Relaxed structures: P63/mmc C(0001) on I41/amd ThCl4(100)

12 cells of C(0001) on 1 of ThCl4(100), with [1-210] along [001]; the film is strained by +1.6% and −0.1% in the plane and +0.3% along its normal. The learned potential PET-MAD placed the film on the substrate, for up to three pairs of terminations. DFT then relaxed up to 6 Å on each side of the interface, with the rest of the substrate held and the rest of the film rigid, and the same atoms of each slab alone.

The interface (96 C, 40 Cl and 10 Th atoms), relaxed in r2SCAN+rVV10:
146
Lattice="7.4861 0 0 0 8.5036 0 0 0 50.4" pbc="T T F"
Cl 0.128 0.022 7.41
Cl 5.441 4.252 7.421
Th 7.289 0.003 9.943
Cl 4.979 1.617 9.895
Cl 0.637 2.636 9.877
Th 5.806 4.255 9.948
Cl 0.633 5.867 9.862
Cl 4.976 6.889 9.883
Cl 3.26 4.26 11.352
Cl 2.354 8.502 11.35
Cl 6.875 0.007 12.636
Cl 6.229 4.261 12.639
Th 1.872 0 14.088
Cl 4.315 1.587 14.088
Cl 1.3 2.664 14.088
Th 3.743 4.252 14.088
Cl 1.3 5.839 14.088
Cl 4.315 6.916 14.088
Cl 6.914 0 15.676
Cl 6.187 4.252 15.676
Cl 2.443 0 16.753
Cl 3.171 4.252 16.753
Th 0 0 18.34
Cl 5.043 1.587 18.34
Cl 0.572 2.664 18.34
Th 5.615 4.252 18.34
Cl 0.572 5.839 18.34
Cl 5.043 6.916 18.34
Cl 2.443 0 19.927
Cl 3.171 4.252 19.927
Cl 6.914 0 21.004
Cl 6.187 4.252 21.004
Th 1.872 0 22.592
Cl 4.315 1.587 22.592
Cl 1.3 2.664 22.592
Th 3.743 4.252 22.592
Cl 1.3 5.839 22.592
Cl 4.315 6.916 22.592
Cl 6.888 0.002 24.074
Cl 6.213 4.253 24.076
Cl 3.26 4.243 25.327
Cl 2.346 8.496 25.328
Cl 4.984 1.602 26.802
Cl 0.625 2.635 26.826
Th 5.793 4.244 26.769
Cl 0.625 5.854 26.827
Cl 4.984 6.886 26.798
Th 7.3 8.496 26.768
Cl 5.344 4.245 29.276
Cl 0.18 8.495 29.288
C 1.394 0.653 32.538
C 3.89 0.654 32.522
C 6.386 0.655 32.53
C 0.147 1.364 32.536
C 2.642 1.363 32.529
C 5.138 1.363 32.523
C 0.148 2.782 32.531
C 2.644 2.783 32.526
C 5.14 2.782 32.531
C 1.395 3.489 32.524
C 3.892 3.49 32.53
C 6.387 3.49 32.535
C 1.393 4.907 32.52
C 3.889 4.908 32.533
C 6.384 4.908 32.536
C 0.146 5.616 32.528
C 2.641 5.615 32.523
C 5.137 5.615 32.537
C 0.146 7.033 32.531
C 2.643 7.034 32.527
C 5.139 7.033 32.531
C 1.395 7.739 32.533
C 3.892 7.74 32.525
C 6.386 7.74 32.533
C 0.138 1.285 35.941
C 2.633 1.284 35.946
C 5.13 1.287 35.946
C 1.386 1.992 35.939
C 3.88 1.991 35.941
C 6.379 1.993 35.944
C 1.387 3.413 35.941
C 3.881 3.411 35.937
C 6.377 3.41 35.948
C 0.137 4.118 35.947
C 2.635 4.12 35.936
C 5.13 4.118 35.945
C 0.138 5.536 35.947
C 2.634 5.536 35.939
C 5.129 5.539 35.94
C 1.386 6.243 35.944
C 3.88 6.244 35.94
C 6.378 6.245 35.94
C 1.387 7.665 35.944
C 3.881 7.662 35.947
C 6.377 7.663 35.938
C 0.137 8.371 35.937
C 2.635 8.371 35.945
C 5.129 8.37 35.938
C 1.379 0.66 39.313
C 3.875 0.66 39.313
C 6.37 0.66 39.313
C 0.132 1.366 39.313
C 2.627 1.366 39.313
C 5.122 1.366 39.313
C 0.132 2.786 39.313
C 2.627 2.786 39.313
C 5.122 2.786 39.313
C 1.379 3.492 39.313
C 3.875 3.492 39.313
C 6.37 3.492 39.313
C 1.379 4.912 39.313
C 3.875 4.912 39.313
C 6.37 4.912 39.313
C 0.132 5.618 39.313
C 2.627 5.618 39.313
C 5.122 5.618 39.313
C 0.132 7.037 39.313
C 2.627 7.037 39.313
C 5.122 7.037 39.313
C 1.379 7.744 39.313
C 3.875 7.744 39.313
C 6.37 7.744 39.313
C 0.111 1.317 42.821
C 2.606 1.317 42.821
C 5.101 1.317 42.821
C 1.358 2.023 42.821
C 3.854 2.023 42.821
C 6.349 2.023 42.821
C 1.358 3.443 42.821
C 3.854 3.443 42.821
C 6.349 3.443 42.821
C 0.111 4.149 42.821
C 2.606 4.149 42.821
C 5.101 4.149 42.821
C 0.111 5.569 42.821
C 2.606 5.569 42.821
C 5.101 5.569 42.821
C 1.358 6.275 42.821
C 3.854 6.275 42.821
C 6.349 6.275 42.821
C 1.358 7.694 42.821
C 3.854 7.694 42.821
C 6.349 7.694 42.821
C 0.111 8.401 42.821
C 2.606 8.401 42.821
C 5.101 8.401 42.821

The slab of I41/amd ThCl4(100) alone (40 Cl and 10 Th atoms), relaxed in r2SCAN+rVV10:
50
Lattice="7.4861 0 0 0 8.5036 0 0 0 35.84" pbc="T T F"
Cl 0.128 0.022 6.995
Cl 5.441 4.252 7.006
Cl 0.633 5.867 9.448
Th 7.289 0.003 9.528
Cl 4.979 1.617 9.48
Cl 0.637 2.636 9.463
Th 5.806 4.255 9.533
Cl 4.976 6.889 9.468
Cl 3.26 4.26 10.937
Cl 2.354 8.502 10.936
Cl 6.875 0.007 12.222
Cl 6.229 4.261 12.224
Th 1.872 0 13.673
Cl 4.315 1.587 13.673
Cl 1.3 2.664 13.673
Th 3.743 4.252 13.673
Cl 1.3 5.839 13.673
Cl 4.315 6.916 13.673
Cl 6.914 0 15.261
Cl 6.187 4.252 15.261
Cl 2.443 0 16.338
Cl 3.171 4.252 16.338
Th 0 0 17.925
Cl 5.043 1.587 17.925
Cl 0.572 2.664 17.925
Th 5.615 4.252 17.925
Cl 0.572 5.839 17.925
Cl 5.043 6.916 17.925
Cl 2.443 0 19.512
Cl 3.171 4.252 19.512
Cl 6.914 0 20.59
Cl 6.187 4.252 20.59
Th 1.872 0 22.177
Cl 4.315 1.587 22.177
Cl 1.3 2.664 22.177
Th 3.743 4.252 22.177
Cl 1.3 5.839 22.177
Cl 4.315 6.916 22.177
Cl 6.88 0.005 23.64
Cl 6.22 4.254 23.641
Cl 3.259 4.25 24.906
Cl 2.352 8.502 24.907
Th 5.801 4.249 26.336
Th 7.296 8.501 26.336
Cl 4.981 1.609 26.364
Cl 0.632 2.637 26.377
Cl 0.631 5.861 26.375
Cl 4.981 6.889 26.362
Cl 5.413 4.25 28.849
Cl 0.159 8.499 28.855

The strained slab of P63/mmc C(0001) alone (96 C atoms), relaxed in r2SCAN+rVV10:
96
Lattice="7.4861 0 0 0 8.5036 0 0 0 24" pbc="T T F"
C 1.342 0.626 6.976
C 3.837 0.624 6.976
C 6.333 0.628 6.977
C 0.095 1.334 6.976
C 2.59 1.333 6.977
C 5.084 1.333 6.977
C 0.093 2.752 6.977
C 2.59 2.751 6.976
C 5.085 2.752 6.977
C 1.342 3.458 6.977
C 3.837 3.459 6.975
C 6.332 3.461 6.976
C 1.344 4.877 6.976
C 3.838 4.877 6.978
C 6.336 4.88 6.976
C 0.097 5.587 6.977
C 2.591 5.585 6.977
C 5.086 5.584 6.977
C 0.096 7.005 6.977
C 2.592 7.003 6.976
C 5.088 7.002 6.975
C 1.344 7.711 6.977
C 3.841 7.709 6.976
C 6.334 7.713 6.978
C 0.113 1.246 10.368
C 5.102 1.249 10.366
C 2.606 1.251 10.368
C 1.358 1.958 10.365
C 3.854 1.957 10.367
C 6.351 1.954 10.366
C 1.359 3.376 10.368
C 3.854 3.376 10.367
C 6.35 3.373 10.368
C 0.111 4.082 10.365
C 2.606 4.085 10.366
C 5.103 4.081 10.366
C 0.11 5.501 10.368
C 2.609 5.504 10.366
C 5.1 5.499 10.366
C 1.358 6.206 10.367
C 3.856 6.211 10.368
C 6.348 6.206 10.367
C 1.36 7.625 10.367
C 3.853 7.629 10.365
C 6.349 7.625 10.367
C 0.111 8.331 10.365
C 2.605 8.336 10.367
C 5.102 8.334 10.367
C 1.385 0.619 13.741
C 3.88 0.619 13.741
C 6.375 0.619 13.741
C 0.137 1.326 13.741
C 2.632 1.326 13.741
C 5.128 1.326 13.741
C 0.137 2.745 13.741
C 2.632 2.745 13.741
C 5.128 2.745 13.741
C 1.385 3.452 13.741
C 3.88 3.452 13.741
C 6.375 3.452 13.741
C 1.385 4.871 13.741
C 3.88 4.871 13.741
C 6.375 4.871 13.741
C 0.137 5.577 13.741
C 2.632 5.577 13.741
C 5.128 5.577 13.741
C 0.137 6.997 13.741
C 2.632 6.997 13.741
C 5.128 6.997 13.741
C 1.385 7.703 13.741
C 3.88 7.703 13.741
C 6.375 7.703 13.741
C 0.116 1.276 17.249
C 2.611 1.276 17.249
C 5.107 1.276 17.249
C 1.363 1.983 17.248
C 3.859 1.983 17.248
C 6.354 1.983 17.248
C 1.363 3.402 17.249
C 3.859 3.402 17.249
C 6.354 3.402 17.249
C 0.116 4.109 17.248
C 2.611 4.109 17.248
C 5.107 4.109 17.248
C 0.116 5.528 17.249
C 2.611 5.528 17.249
C 5.107 5.528 17.249
C 1.363 6.235 17.248
C 3.859 6.235 17.248
C 6.354 6.235 17.248
C 1.363 7.654 17.249
C 3.859 7.654 17.249
C 6.354 7.654 17.249
C 0.116 8.361 17.248
C 2.611 8.361 17.248
C 5.107 8.361 17.248
